Relaxed crystal structures

Zr3Al2 (P4/mbm), relaxed in r2SCAN:
{"group": "P4/mbm", "cell": {"a": 7.675, "c": 3.486}, "sites": [["Zr", "2a", 0, 0, 0], ["Zr", "4h", 0.1772, 0.6772, 0.5], ["Al", "4g", 0.3798, 0.8798, 0]]}
